Relaxed structures from a DFT study of interstitial F at the coincidence interface of Si-terminated CoSi2(111) with N-terminated wurtzite AlN(000-1)

They can include metastable forms and reference structures, such as a clean host or a free molecule. Learned potentials proposed many of the starting structures, and made any amorphous part.

A periodic cell (Al52Co36FN52Si72), relaxed in r2SCAN with the first 53 atoms held:
213
Lattice="11.2757 0 0 -5.6379 9.765 0 -1.1469 0.1713 22.6088" pbc="T T T"
Co 1.336 0.037 0.411
Co 5.09 0.062 0.425
Co 3.143 3.246 0.444
Co -0.554 3.274 0.433
Co -2.417 6.636 0.377
Co 5.113 6.554 0.401
Co 3.284 9.759 0.373
Co 6.971 3.286 0.582
Si -0.534 5.492 1.172
Si 3.195 5.456 1.185
Si 1.358 8.713 1.197
Si 5.07 2.213 1.343
Si 8.859 2.172 1.307
Si 6.989 5.485 1.274
Si 5.119 8.709 1.316
Si -2.42 8.757 1.317
Si 1.305 2.182 1.351
N 0.176 6.709 19.482
N 4.488 2.232 19.63
N 7.559 2.936 19.614
N -0.649 3.712 19.625
N 2.351 4.533 19.625
N 5.415 5.24 19.62
N -2.798 5.924 19.609
N 3.19 7.514 19.621
N -2.012 8.928 19.637
N 0.988 9.7 19.614
N 9.715 0.719 19.677
N 1.488 1.466 19.693
N -5.023 8.213 19.681
Al 6.229 1.706 20.177
Al 4.09 4 20.186
Al 7.144 4.7 20.184
Al -1.04 5.482 20.207
Al 1.856 6.281 20.202
Al -0.272 8.388 20.196
Al 3.259 0.918 20.273
Al -1.973 2.517 20.271
Al 1.117 3.248 20.291
Al 4.889 6.96 20.266
Al -3.301 7.631 20.295
Al 2.716 9.279 20.291
Al 0.179 0.21 20.4
Si 0.177 4.501 22.486
Si -5.459 7.832 22.547
Si 2.111 7.807 22.468
Si -1.71 7.852 22.473
Si -1.66 1.294 22.553
Si 2.057 1.276 22.568
Si 5.848 1.311 22.583
Si 3.943 4.515 22.59
Si -3.594 4.557 22.588
Co 0.189 6.721 22.59
Si 8.872 0.023 2.748
Si -2.441 6.577 2.739
Si 1.346 6.563 2.696
Si 5.101 6.564 2.746
Si 1.333 0.029 2.774
Si 5.077 0.049 2.774
Si -0.543 3.253 2.769
Si 3.203 3.254 2.797
Si 6.961 3.27 2.848
Co -0.525 5.475 3.396
Co 3.204 5.477 3.421
Co 6.959 5.483 3.52
Co 1.336 8.717 3.459
Co 1.322 2.159 3.621
Co 5.072 2.174 3.64
Co 8.864 2.16 3.573
Co -2.44 8.736 3.574
Co 5.1 8.729 3.585
Si -2.41 4.381 4.165
Si 1.337 4.382 4.194
Si -0.542 7.636 4.221
Si 5.07 4.389 4.281
Si 3.205 7.632 4.284
Si -0.552 1.097 4.427
Si 6.979 1.091 4.376
Si -4.312 7.648 4.353
Si 3.19 1.1 4.462
Si -0.522 5.466 5.675
Si 3.183 5.468 5.71
Si 8.86 2.134 5.832
Si 6.927 5.502 5.763
Si 1.342 8.717 5.782
Si 1.323 2.086 5.909
Si 5.07 2.142 5.901
Si -2.455 8.736 5.856
Si 5.08 8.764 5.886
Co 1.348 4.349 6.438
Co -2.438 4.399 6.406
Co -0.529 7.617 6.485
Co 5.056 4.415 6.609
Co 3.176 7.616 6.562
Co -4.321 7.669 6.715
Co 7.039 1.073 6.818
Co 3.161 1.041 6.921
Co -0.6 1.103 6.907
Si 7.005 3.313 7.073
Si -0.562 3.365 7.091
Si -2.4 6.522 7.068
Si 3.163 3.271 7.25
Si 5.029 6.578 7.158
Si 1.284 6.501 7.282
Si -0.529 9.719 7.29
Si 3.204 9.601 7.584
Si -4.362 9.749 7.719
Si 1.244 4.237 8.647
Si 5.206 3.688 8.712
Si -2.446 4.132 8.711
Si 3.128 7.254 8.833
Si -0.78 7.38 8.761
Si -4.619 7.501 8.979
Si 6.933 0.511 9.055
Si -0.742 0.795 9.157
Co 7.129 2.741 9.232
Co -0.575 3.049 9.28
Co 5.054 5.841 9.271
Co -2.718 6.276 9.271
Co 3.394 2.539 9.408
Co -1.024 9.591 9.467
Co 1.091 6.372 9.553
Co 3.094 9.242 10.129
Si 6.965 4.858 10.214
Si -0.852 5.294 10.243
Co -4.906 9.467 10.328
Si 5.458 1.79 10.364
Si 8.933 2.109 10.356
Si 1.232 2.486 10.408
Si 3.804 4.375 10.514
Si -2.887 8.139 10.452
Si 0.547 8.375 10.504
Si 2.889 0.749 10.589
Si 4.84 7.647 10.554
F 2.353 5.192 10.835
N 6.055 1.743 12.137
N 9.183 2.397 12.129
N 7.073 4.782 12.068
N -1.046 5.396 12.084
N 1.095 3.081 12.155
N -3.115 7.766 12.229
N -0.091 8.469 12.219
N 2.796 9.263 12.229
N 0.235 0.186 12.308
N 4.063 4.061 12.256
N 4.948 7.108 12.265
N 3.19 0.939 12.366
Al 7.446 2.984 12.665
Al -0.681 3.617 12.659
Al -2.797 5.951 12.661
Al 9.762 0.656 12.761
Al 2.29 4.495 12.847
Al 5.365 5.325 12.771
Al 0.208 6.698 12.846
Al -4.924 8.269 12.833
Al 1.113 9.8 12.804
Al 1.46 1.395 12.937
Al 4.416 2.282 12.867
N 1.939 6.274 12.916
Al 3.198 7.57 12.915
Al -1.838 8.997 12.862
N 7.525 2.977 14.586
N -0.683 3.692 14.581
N -2.863 5.947 14.58
N 9.747 0.739 14.674
N 4.505 2.237 14.727
N 2.346 4.365 14.738
N 5.378 5.249 14.662
N 0.056 6.748 14.736
N -4.957 8.216 14.715
N -1.953 8.996 14.72
N 1.06 9.768 14.688
N 1.477 1.448 14.783
N 3.304 7.578 14.798
Al 1.921 6.241 15.016
Al -1.994 2.472 15.216
Al 7.113 4.725 15.222
Al -1.149 5.434 15.225
Al 0.179 0.193 15.306
Al 3.215 0.968 15.32
Al 6.246 1.74 15.27
Al 1.03 3.197 15.308
Al 4.075 3.991 15.3
Al 4.988 7.006 15.308
Al -3.242 7.702 15.264
Al -0.239 8.496 15.292
Al 2.808 9.284 15.302
N 1.927 6.234 17.047
N -1.986 2.467 17.127
N 7.129 4.713 17.126
N -1.131 5.429 17.107
N 0.178 0.202 17.2
N 3.212 0.957 17.202
N 6.244 1.729 17.16
N 1.041 3.21 17.19
N 4.093 3.988 17.184
N 4.972 6.983 17.192
N -3.276 7.7 17.158
N -0.256 8.494 17.156
N 2.776 9.269 17.185
Al 0.197 6.706 17.603
Al 4.502 2.228 17.742
Al 7.564 2.961 17.72
Al -0.684 3.709 17.736
Al 2.334 4.516 17.701
Al 5.402 5.236 17.734
Al -2.83 5.951 17.721
Al 3.198 7.484 17.688
Al -1.989 8.957 17.746
Al 1.037 9.728 17.734
Al 9.725 0.72 17.776
Al 1.473 1.461 17.787
Al -5.01 8.222 17.782

A periodic cell (Al52Co36FN52Si72), relaxed in r2SCAN with the first 53 atoms held:
213
Lattice="11.2757 0 0 -5.6379 9.765 0 -1.1469 0.1713 22.6088" pbc="T T T"
Co 1.336 0.037 0.411
Co 5.09 0.062 0.425
Co 3.143 3.246 0.444
Co -0.554 3.274 0.433
Co -2.417 6.636 0.377
Co 5.113 6.554 0.401
Co 3.284 9.759 0.373
Co 6.971 3.286 0.582
Si -0.534 5.492 1.172
Si 3.195 5.456 1.185
Si 1.358 8.713 1.197
Si 5.07 2.213 1.343
Si 8.859 2.172 1.307
Si 6.989 5.485 1.274
Si 5.119 8.709 1.316
Si -2.42 8.757 1.317
Si 1.305 2.182 1.351
N 0.176 6.709 19.482
N 4.488 2.232 19.63
N 7.559 2.936 19.614
N -0.649 3.712 19.625
N 2.351 4.533 19.625
N 5.415 5.24 19.62
N -2.798 5.924 19.609
N 3.19 7.514 19.621
N -2.012 8.928 19.637
N 0.988 9.7 19.614
N 9.715 0.719 19.677
N 1.488 1.466 19.693
N -5.023 8.213 19.681
Al 6.229 1.706 20.177
Al 4.09 4 20.186
Al 7.144 4.7 20.184
Al -1.04 5.482 20.207
Al 1.856 6.281 20.202
Al -0.272 8.388 20.196
Al 3.259 0.918 20.273
Al -1.973 2.517 20.271
Al 1.117 3.248 20.291
Al 4.889 6.96 20.266
Al -3.301 7.631 20.295
Al 2.716 9.279 20.291
Al 0.179 0.21 20.4
Si 0.177 4.501 22.486
Si -5.459 7.832 22.547
Si 2.111 7.807 22.468
Si -1.71 7.852 22.473
Si -1.66 1.294 22.553
Si 2.057 1.276 22.568
Si 5.848 1.311 22.583
Si 3.943 4.515 22.59
Si -3.594 4.557 22.588
Co 0.189 6.721 22.59
Si 1.361 6.544 2.706
Si 5.101 6.526 2.738
Si -2.413 6.562 2.741
Si 3.249 9.766 2.749
Si 5.093 0.029 2.776
Si -0.519 3.249 2.772
Si 3.217 3.245 2.793
Si 6.972 3.259 2.84
Si -4.29 9.781 2.787
Co -0.493 5.458 3.42
Co 8.877 2.15 3.545
Co 3.204 5.442 3.452
Co 6.977 5.469 3.516
Co 1.352 8.696 3.463
Co 1.351 2.166 3.617
Co 5.092 2.163 3.626
Co -2.422 8.713 3.586
Co 5.115 8.672 3.564
Si -2.387 4.368 4.135
Si -0.526 1.065 4.349
Si 1.353 4.348 4.306
Si 5.088 4.369 4.285
Si -0.524 7.612 4.268
Si 3.212 7.597 4.3
Si 6.994 1.069 4.352
Si -4.286 7.616 4.357
Si 3.217 1.086 4.452
Si -0.468 5.426 5.714
Si 3.2 5.42 5.748
Si 8.904 2.08 5.797
Si 6.982 5.45 5.756
Si 1.36 8.672 5.777
Si 5.119 8.652 5.832
Si 1.369 2.131 5.893
Si 5.112 2.131 5.884
Si -2.408 8.693 5.863
Co -2.375 4.314 6.361
Co 5.106 4.388 6.606
Co -0.49 7.569 6.555
Co 3.178 7.558 6.602
Co -0.541 0.99 6.697
Co 1.373 4.37 6.67
Co 7.066 1.047 6.772
Co -4.271 7.592 6.761
Co 3.231 1.046 6.861
Si -0.542 3.251 7.136
Si 7.048 3.275 7.073
Si -2.356 6.439 7.078
Si 5.05 6.537 7.154
Si 3.23 3.25 7.284
Si -0.498 9.707 7.281
Si 3.25 9.63 7.374
Si 1.285 6.51 7.454
Si -4.257 9.73 7.554
Si -2.396 4.263 8.632
Si -0.262 1.242 8.84
Si 5.298 3.712 8.753
Si -0.776 7.443 8.819
Si 3.183 7.227 8.857
Si 6.925 0.475 8.998
Si 1.589 4.391 8.956
Si -4.663 7.683 9.002
Co 7.252 2.754 9.252
Co 5.157 5.9 9.28
Co -2.778 6.382 9.272
Co 3.46 2.584 9.442
Co -0.457 3.392 9.361
Co -1.102 9.669 9.443
Co 1.231 6.525 9.939
Si 7.028 4.876 10.23
Si -0.875 5.446 10.311
Co 2.616 8.845 10.288
Co -4.871 9.647 10.267
F 9.365 0.768 10.401
Si 5.535 1.813 10.351
Si 9.101 2.482 10.411
Si 3.756 4.536 10.397
Si 1.231 2.525 10.457
Si 4.794 7.751 10.545
Si -2.937 8.229 10.478
Si 2.886 0.82 10.618
Si 0.405 8.54 10.575
N 6.045 1.798 12.145
N 7.06 4.818 12.083
N -1.097 5.477 12.138
N 9.192 2.511 12.196
N 1.076 3.119 12.192
N 3.987 4.165 12.171
N 1.868 6.239 12.221
N 4.935 7.158 12.246
N -3.176 7.828 12.249
N 0.191 0.239 12.285
N -0.182 8.526 12.285
N 3.163 0.99 12.394
N 2.705 9.258 12.355
Al 9.707 0.687 12.733
Al 7.434 3.03 12.684
Al -0.692 3.698 12.696
Al 5.342 5.375 12.722
Al -2.84 6.018 12.678
Al 4.38 2.354 12.816
Al 2.242 4.536 12.786
Al 0.205 6.735 12.778
Al 3.114 7.522 12.786
Al -4.972 8.325 12.829
Al 1.048 9.843 12.843
Al 1.422 1.425 12.946
Al -1.901 9.041 12.897
N 7.504 3.006 14.601
N -0.695 3.728 14.606
N 5.364 5.274 14.626
N -2.871 5.991 14.595
N 9.716 0.747 14.663
N 4.469 2.293 14.695
N 2.306 4.482 14.675
N 0.147 6.75 14.678
N 3.197 7.495 14.698
N -5.008 8.249 14.713
N -1.982 9.012 14.748
N 1.008 9.809 14.718
N 1.455 1.485 14.791
Al -2.015 2.488 15.214
Al 7.098 4.757 15.217
Al -1.145 5.473 15.208
Al 1.898 6.249 15.236
Al 2.768 9.269 15.234
Al 0.147 0.227 15.309
Al 3.199 1.002 15.315
Al 6.211 1.783 15.274
Al 1.018 3.242 15.293
Al 4.052 4.039 15.269
Al 4.935 7.019 15.262
Al -3.288 7.733 15.275
Al -0.252 8.508 15.277
N -1.997 2.481 17.126
N 7.113 4.732 17.122
N -1.135 5.458 17.092
N 1.914 6.244 17.118
N -0.269 8.492 17.144
N 2.767 9.262 17.143
N 0.164 0.221 17.199
N 3.203 0.976 17.197
N 6.227 1.747 17.162
N 1.042 3.236 17.177
N 4.072 4.009 17.16
N 4.943 7 17.159
N -3.299 7.717 17.163
Al 0.168 6.724 17.636
Al 4.491 2.245 17.743
Al 7.553 2.977 17.72
Al -0.693 3.724 17.731
Al 2.331 4.511 17.735
Al 5.388 5.255 17.728
Al -2.843 5.968 17.72
Al 3.198 7.509 17.719
Al -2.004 8.971 17.744
Al 1.028 9.736 17.72
Al 9.707 0.728 17.768
Al 1.463 1.475 17.786
Al -5.03 8.236 17.779

A periodic cell (Al52Co36FN52Si72), relaxed in r2SCAN with the first 53 atoms held:
213
Lattice="11.2757 0 0 -5.6379 9.765 0 -1.1469 0.1713 22.6088" pbc="T T T"
Co 1.336 0.037 0.411
Co 5.09 0.062 0.425
Co 3.143 3.246 0.444
Co -0.554 3.274 0.433
Co -2.417 6.636 0.377
Co 5.113 6.554 0.401
Co 3.284 9.759 0.373
Co 6.971 3.286 0.582
Si -0.534 5.492 1.172
Si 3.195 5.456 1.185
Si 1.358 8.713 1.197
Si 5.07 2.213 1.343
Si 8.859 2.172 1.307
Si 6.989 5.485 1.274
Si 5.119 8.709 1.316
Si -2.42 8.757 1.317
Si 1.305 2.182 1.351
N 0.176 6.709 19.482
N 4.488 2.232 19.63
N 7.559 2.936 19.614
N -0.649 3.712 19.625
N 2.351 4.533 19.625
N 5.415 5.24 19.62
N -2.798 5.924 19.609
N 3.19 7.514 19.621
N -2.012 8.928 19.637
N 0.988 9.7 19.614
N 9.715 0.719 19.677
N 1.488 1.466 19.693
N -5.023 8.213 19.681
Al 6.229 1.706 20.177
Al 4.09 4 20.186
Al 7.144 4.7 20.184
Al -1.04 5.482 20.207
Al 1.856 6.281 20.202
Al -0.272 8.388 20.196
Al 3.259 0.918 20.273
Al -1.973 2.517 20.271
Al 1.117 3.248 20.291
Al 4.889 6.96 20.266
Al -3.301 7.631 20.295
Al 2.716 9.279 20.291
Al 0.179 0.21 20.4
Si 0.177 4.501 22.486
Si -5.459 7.832 22.547
Si 2.111 7.807 22.468
Si -1.71 7.852 22.473
Si -1.66 1.294 22.553
Si 2.057 1.276 22.568
Si 5.848 1.311 22.583
Si 3.943 4.515 22.59
Si -3.594 4.557 22.588
Co 0.189 6.721 22.59
Si 5.092 6.538 2.741
Si -2.42 6.565 2.742
Si 1.347 6.554 2.709
Si 3.235 9.774 2.745
Si 1.35 0.028 2.784
Si 5.085 0.034 2.77
Si -0.53 3.253 2.774
Si 3.218 3.254 2.792
Si 6.966 3.261 2.84
Co -0.504 5.467 3.427
Co 3.19 5.453 3.459
Co 6.962 5.473 3.512
Co 1.331 8.708 3.475
Co 5.107 8.698 3.543
Co 8.86 2.148 3.56
Co 1.356 2.181 3.611
Co 5.092 2.162 3.637
Co -2.42 8.718 3.584
Si -2.401 4.37 4.141
Si -0.528 1.087 4.347
Si 1.338 4.353 4.312
Si 5.074 4.368 4.28
Si -4.298 7.63 4.337
Si -0.536 7.62 4.3
Si 3.21 7.626 4.271
Si 6.984 1.075 4.38
Si 3.215 1.09 4.455
Si -0.514 5.416 5.71
Si 3.183 5.43 5.748
Si 6.937 5.447 5.743
Si 8.877 2.067 5.823
Si 1.332 8.708 5.8
Si 5.114 8.71 5.8
Si 5.099 2.111 5.905
Si 1.382 2.165 5.884
Si -2.405 8.7 5.858
Co -2.425 4.317 6.368
Co 5.063 4.378 6.609
Co -0.515 7.544 6.626
Co 3.199 7.62 6.553
Co -0.5 1.064 6.675
Co 1.339 4.375 6.71
Co -4.31 7.62 6.709
Co 3.225 1.044 6.873
Co 7.06 1.019 6.896
Si -2.432 6.432 7.044
Si -0.586 3.26 7.115
Si 7.015 3.264 7.074
Si 5.061 6.526 7.112
Si 1.353 6.543 7.211
Si 3.194 3.24 7.324
Si -0.503 9.703 7.377
Si 3.372 9.683 7.49
Si -4.301 9.793 7.461
Si 5.23 3.681 8.747
Si -2.487 4.195 8.657
Si 3.359 7.395 8.739
Si -1.198 7.449 8.843
Si -4.824 7.797 8.898
Si -0.47 1.161 8.959
Si 1.606 4.542 8.979
Si 7.344 0.58 9.18
Co 7.166 2.754 9.247
Co -3.195 6.338 9.187
Co -0.439 3.501 9.312
Co 5.155 5.909 9.293
Co 3.49 2.454 9.442
Co -1.508 9.608 9.394
Co 3.602 9.483 9.928
Si -1.117 5.507 10.179
Si 5.521 1.682 10.312
Si 9.099 2.229 10.277
Si 6.935 4.763 10.282
Co 2.493 6.106 10.325
F 1.13 7.607 10.258
Si 1.236 2.613 10.415
Co -5.075 9.555 10.4
Si 3.769 4.373 10.492
Si -3.151 8.192 10.47
Si 0.079 8.855 10.501
Si 4.844 7.657 10.631
Si 2.673 0.798 10.657
N -1.102 5.511 12.03
N 6.057 1.734 12.131
N 9.215 2.452 12.089
N 7.062 4.767 12.11
N 1.077 3.142 12.178
N -3.195 7.791 12.247
N -0.19 8.551 12.227
N 2.788 9.281 12.231
N 4.051 4.053 12.255
N 1.963 6.227 12.287
N 4.952 7.109 12.321
N 0.193 0.227 12.378
N 3.121 0.966 12.398
Al 7.456 2.97 12.643
Al -0.698 3.703 12.609
Al -2.844 5.996 12.673
Al 0.238 6.74 12.712
Al 9.725 0.693 12.752
Al 4.407 2.273 12.831
Al 2.295 4.504 12.811
Al 5.351 5.315 12.779
Al 3.159 7.56 12.829
Al 1.115 9.816 12.797
Al -4.964 8.307 12.87
Al -1.923 9.022 12.88
Al 1.408 1.452 12.964
N -0.696 3.729 14.549
N 7.522 2.98 14.573
N -2.861 5.975 14.585
N 0.162 6.744 14.618
N 9.722 0.75 14.68
N 4.486 2.251 14.708
N 2.322 4.466 14.696
N 5.374 5.254 14.666
N 3.213 7.516 14.72
N -4.994 8.236 14.746
N -1.974 8.992 14.734
N 1.042 9.776 14.679
N 1.461 1.49 14.807
Al -2.002 2.491 15.208
Al 7.115 4.731 15.215
Al -1.129 5.468 15.182
Al 1.912 6.244 15.22
Al 0.157 0.224 15.313
Al 3.203 0.982 15.319
Al 6.233 1.752 15.258
Al 1.014 3.243 15.29
Al 4.064 4.005 15.278
Al 4.949 7.007 15.283
Al -3.274 7.716 15.282
Al -0.237 8.495 15.253
Al 2.786 9.276 15.264
N -1.988 2.484 17.121
N 7.125 4.72 17.119
N -1.123 5.456 17.073
N 1.918 6.243 17.107
N -0.26 8.486 17.126
N 0.169 0.216 17.203
N 3.207 0.964 17.199
N 6.239 1.733 17.151
N 1.041 3.234 17.175
N 4.078 3.994 17.167
N 4.947 6.992 17.172
N -3.289 7.706 17.166
N 2.773 9.262 17.158
Al 0.176 6.72 17.634
Al 4.499 2.232 17.741
Al 7.56 2.967 17.72
Al -0.687 3.725 17.732
Al 2.335 4.506 17.731
Al 5.394 5.244 17.728
Al -2.833 5.958 17.718
Al 3.203 7.505 17.722
Al -1.996 8.962 17.744
Al 1.032 9.729 17.724
Al 9.716 0.73 17.772
Al 1.467 1.472 17.785
Al -5.024 8.232 17.781

A periodic cell (Al52Co36FN52Si72), relaxed in r2SCAN with the first 53 atoms held:
213
Lattice="11.2757 0 0 -5.6379 9.765 0 -1.1469 0.1713 22.6088" pbc="T T T"
Co 1.336 0.037 0.411
Co 5.09 0.062 0.425
Co 3.143 3.246 0.444
Co -0.554 3.274 0.433
Co -2.417 6.636 0.377
Co 5.113 6.554 0.401
Co 3.284 9.759 0.373
Co 6.971 3.286 0.582
Si -0.534 5.492 1.172
Si 3.195 5.456 1.185
Si 1.358 8.713 1.197
Si 5.07 2.213 1.343
Si 8.859 2.172 1.307
Si 6.989 5.485 1.274
Si 5.119 8.709 1.316
Si -2.42 8.757 1.317
Si 1.305 2.182 1.351
N 0.176 6.709 19.482
N 4.488 2.232 19.63
N 7.559 2.936 19.614
N -0.649 3.712 19.625
N 2.351 4.533 19.625
N 5.415 5.24 19.62
N -2.798 5.924 19.609
N 3.19 7.514 19.621
N -2.012 8.928 19.637
N 0.988 9.7 19.614
N 9.715 0.719 19.677
N 1.488 1.466 19.693
N -5.023 8.213 19.681
Al 6.229 1.706 20.177
Al 4.09 4 20.186
Al 7.144 4.7 20.184
Al -1.04 5.482 20.207
Al 1.856 6.281 20.202
Al -0.272 8.388 20.196
Al 3.259 0.918 20.273
Al -1.973 2.517 20.271
Al 1.117 3.248 20.291
Al 4.889 6.96 20.266
Al -3.301 7.631 20.295
Al 2.716 9.279 20.291
Al 0.179 0.21 20.4
Si 0.177 4.501 22.486
Si -5.459 7.832 22.547
Si 2.111 7.807 22.468
Si -1.71 7.852 22.473
Si -1.66 1.294 22.553
Si 2.057 1.276 22.568
Si 5.848 1.311 22.583
Si 3.943 4.515 22.59
Si -3.594 4.557 22.588
Co 0.189 6.721 22.59
Si 5.101 6.53 2.75
Si -2.407 6.555 2.739
Si 1.355 6.553 2.73
Si 3.232 9.775 2.748
Si 1.355 0.026 2.791
Si 5.099 0.04 2.773
Si -0.539 3.266 2.772
Si 3.218 3.261 2.792
Si 6.97 3.269 2.839
Co 3.2 5.447 3.475
Co -0.497 5.47 3.451
Co 6.982 5.466 3.518
Co 1.345 8.707 3.495
Co 5.101 8.694 3.544
Co 1.343 2.194 3.584
Co 5.094 2.178 3.617
Co 8.852 2.154 3.563
Co -2.395 8.703 3.557
Si -2.389 4.371 4.189
Si -0.531 1.093 4.316
Si 1.35 4.359 4.338
Si 5.095 4.368 4.315
Si -4.277 7.632 4.301
Si -0.518 7.618 4.34
Si 3.219 7.608 4.306
Si 3.208 1.096 4.416
Si 6.968 1.084 4.392
Si 8.852 2.12 5.824
Si 1.353 2.175 5.844
Si 3.205 5.434 5.779
Si -0.483 5.46 5.763
Si 6.989 5.484 5.767
Si -2.347 8.693 5.824
Si 1.357 8.688 5.807
Si 5.113 8.698 5.802
Si 5.093 2.132 5.89
Co -2.395 4.362 6.43
Co -0.536 1.067 6.62
Co 5.114 4.416 6.643
Co 3.197 7.594 6.613
Co -4.272 7.66 6.615
Co 3.103 1.103 6.706
Co 1.367 4.375 6.718
Co -0.467 7.582 6.699
Co 6.976 1.06 6.867
Si -0.564 3.26 7.119
Si 7.034 3.316 7.111
Si 5.112 6.571 7.136
Si -2.403 6.493 7.182
Si 3.246 3.268 7.311
Si 3.29 9.717 7.296
Si 1.384 6.493 7.505
Si -4.366 9.735 7.488
Si -0.137 9.44 7.832
F 4.028 0.329 8.291
Si -2.359 4.24 8.743
Si 5.269 3.716 8.82
Si -0.328 1.247 8.883
Si 3.344 7.263 8.879
Si -4.398 7.444 8.857
Si 1.635 4.354 9.013
Si -0.474 7.305 9.006
Si 7.375 0.628 9.126
Co 7.216 2.795 9.267
Co -0.375 3.387 9.323
Co 5.179 5.906 9.265
Co -2.494 6.377 9.4
Co 3.398 2.68 9.512
Co 3.851 9.488 9.51
Co 1.489 6.451 10.078
Si 9.164 2.202 10.241
Si 7.071 4.945 10.205
Co -4.803 9.587 10.191
Co 0.05 9.083 10.294
Si 5.592 1.685 10.408
Si 1.271 2.421 10.425
Si 3.695 4.664 10.402
Si -0.696 5.34 10.358
Si 5.094 7.748 10.482
Si -2.903 8.204 10.553
Si 2.181 8.609 10.604
Si 3.134 0.772 10.652
N 9.214 2.377 12.073
N 7.099 4.815 12.066
N 6.062 1.826 12.191
N 1.088 3.075 12.166
N 3.983 4.191 12.162
N -1.044 5.418 12.151
N 1.876 6.251 12.241
N 4.955 7.17 12.21
N 0.217 0.211 12.282
N -3.191 7.804 12.296
N -0.271 8.548 12.309
N 2.658 9.156 12.267
N 3.195 0.986 12.429
Al 7.482 3.01 12.627
Al 9.72 0.625 12.689
Al -0.685 3.615 12.655
Al 5.376 5.364 12.699
Al -2.798 5.994 12.671
Al 0.186 6.795 12.74
Al 4.393 2.38 12.828
Al 2.226 4.514 12.776
Al 0.949 9.807 12.812
Al 1.442 1.404 12.937
Al 3.172 7.442 12.858
Al -4.954 8.31 12.858
Al -1.915 9.025 12.95
N 9.705 0.704 14.619
N 7.534 2.995 14.564
N -0.697 3.686 14.577
N 5.376 5.268 14.613
N -2.853 5.977 14.592
N 4.475 2.294 14.705
N 2.303 4.473 14.667
N 0.155 6.742 14.664
N 3.213 7.484 14.719
N -5.006 8.231 14.731
N 1.028 9.796 14.7
N 1.458 1.469 14.786
N -1.997 9.007 14.794
Al 6.229 1.777 15.25
Al -2.01 2.459 15.198
Al 7.118 4.739 15.2
Al -1.129 5.451 15.185
Al 1.887 6.234 15.239
Al 0.149 0.213 15.302
Al 3.202 1 15.327
Al 1.017 3.224 15.283
Al 4.056 4.038 15.266
Al 4.955 6.999 15.284
Al -3.281 7.713 15.289
Al -0.249 8.5 15.263
Al 2.763 9.259 15.255
N 6.234 1.741 17.147
N -1.992 2.464 17.113
N 7.118 4.72 17.111
N -1.128 5.444 17.079
N 1.916 6.238 17.117
N -0.263 8.487 17.139
N 2.771 9.254 17.149
N 0.163 0.215 17.194
N 3.204 0.976 17.206
N 1.044 3.229 17.169
N 4.074 4.008 17.157
N 4.946 6.99 17.169
N -3.299 7.704 17.174
Al 0.167 6.718 17.633
Al 4.497 2.242 17.74
Al 7.558 2.967 17.715
Al -0.69 3.715 17.727
Al 2.332 4.504 17.735
Al 5.395 5.244 17.731
Al -2.837 5.955 17.717
Al 3.2 7.5 17.724
Al -2 8.966 17.739
Al 1.027 9.732 17.72
Al 9.711 0.721 17.774
Al 1.464 1.471 17.787
Al -5.026 8.231 17.782
